Relaxed structures: InAs/AlAs0.25Sb0.75 on In0.75Al0.25As(001)

Each layer is strained to the substrate's lattice, and an alloy is one quasirandom cell.

Bulk AlAs0.25Sb0.75, strained in its (001) plane (16 Al, 4 As and 12 Sb atoms), relaxed in r2SCAN+rVV10:
32
Lattice="8.4584 0 0 0 8.4584 0 0 0 12.1846" pbc="T T T"
Al 0.006 4.116 0.675
Al 4.222 4.103 0.699
Al 0.096 0.109 0.768
Al 4.126 0.122 0.789
As 2.094 0.069 2.252
Sb 6.355 0.055 2.252
Sb 2.098 4.19 2.263
Sb 6.359 4.172 2.256
Al 2.106 6.463 3.661
Al 2.018 2.024 3.796
Al 6.346 6.347 3.754
Al 6.454 2.108 3.894
As 0.03 2.096 5.299
Sb 4.212 2.1 5.294
Sb 0.022 6.358 5.305
Sb 4.203 6.361 5.298
Al 0.002 0.118 6.787
Al 0.018 4.106 6.766
Al 4.23 0.019 6.883
Al 4.215 4.211 6.859
Sb 2.091 0.059 8.407
Sb 6.37 0.058 8.407
Sb 2.091 4.165 8.408
Sb 6.368 4.168 8.407
Al 2.098 6.342 9.875
Al 6.36 6.356 9.9
Al 2.114 2.11 10.078
Al 6.343 2.095 10.096
As 0.016 2.088 11.449
As 4.211 2.089 11.452
Sb 0.015 6.363 11.464
Sb 4.213 6.362 11.46

A superlattice of the two layers (24 Al, 30 As, 24 In and 18 Sb atoms), relaxed in r2SCAN:
96
Lattice="8.4584 0 0 0 8.4584 0 0 0 36.8813" pbc="T T T"
In 0.002 0.06 0.724
In 0.033 4.16 0.676
In 4.197 4.238 0.774
In 4.232 8.449 0.827
As 2.088 0.008 2.324
As 6.375 0.01 2.319
As 2.087 4.218 2.316
As 6.371 4.22 2.254
In 6.373 6.327 3.838
In 2.112 2.114 3.881
In 6.348 2.133 3.859
In 2.088 6.342 3.86
As 4.236 2.119 5.415
As 8.454 2.119 5.426
As 4.236 6.339 5.378
As 8.454 6.339 5.432
In 8.456 0.002 6.975
In 0 4.227 6.982
In 4.23 4.239 6.959
In 4.232 8.449 6.953
As 2.121 4.231 8.522
As 6.338 4.23 8.521
As 2.121 8.457 8.521
As 6.338 8.457 8.521
In 2.116 2.117 10.078
In 6.341 2.115 10.071
In 2.115 6.341 10.079
In 6.343 6.343 10.072
As 4.233 2.121 11.631
As 8.454 2.121 11.632
As 4.234 6.338 11.628
As 8.453 6.338 11.628
In 4.23 -0.001 13.168
In 4.245 4.231 13.192
In 8.44 4.233 13.198
In 8.456 8.455 13.175
As 2.117 4.237 14.723
As 2.118 8.452 14.715
As 6.339 8.453 14.726
As 6.338 4.237 14.785
In 2.114 2.113 16.251
In 6.34 2.086 16.302
In 2.129 6.346 16.276
In 6.328 6.377 16.326
As 0.023 2.092 17.846
As 0.023 6.37 17.849
As 4.201 2.091 17.855
As 4.203 6.368 17.904
Al 0.01 4.234 19.113
Al 4.216 4.208 19.16
Al 0.095 8.457 19.208
Al 4.124 0.024 19.251
As 2.088 0.023 20.699
Sb 6.36 0.015 20.698
Sb 2.091 4.221 20.714
Sb 6.365 4.21 20.696
Al 2.103 6.459 22.145
Al 2.015 2.017 22.203
Al 6.346 6.344 22.239
Al 6.458 2.109 22.295
As 0.028 2.094 23.718
Sb 4.214 2.099 23.705
Sb 0.021 6.356 23.779
Sb 4.201 6.36 23.769
Al 0.002 0.129 25.228
Al 0.018 4.093 25.208
Al 4.23 0.034 25.322
Al 4.213 4.196 25.299
Sb 2.092 0.065 26.847
Sb 6.369 0.065 26.847
Sb 2.091 4.159 26.848
Sb 6.367 4.164 26.844
Al 2.098 6.342 28.311
Al 6.361 6.356 28.334
Al 2.113 2.111 28.52
Al 6.344 2.099 28.535
As 0.015 2.092 29.886
As 4.212 2.092 29.886
Sb 0.015 6.362 29.903
Sb 4.215 6.361 29.896
Al 0.006 4.113 31.301
Al 4.223 4.1 31.321
Al 0.092 0.114 31.386
Al 4.13 0.127 31.404
As 2.097 0.084 32.859
Sb 6.353 0.067 32.874
Sb 2.102 4.183 32.887
Sb 6.357 4.158 32.882
Al 2.114 6.475 34.251
Al 2.018 2.02 34.435
Al 6.336 6.347 34.355
Al 6.46 2.105 34.545
As 0.038 2.086 35.924
Sb 4.21 2.09 35.928
Sb 0.026 6.365 35.859
Sb 4.196 6.37 35.876
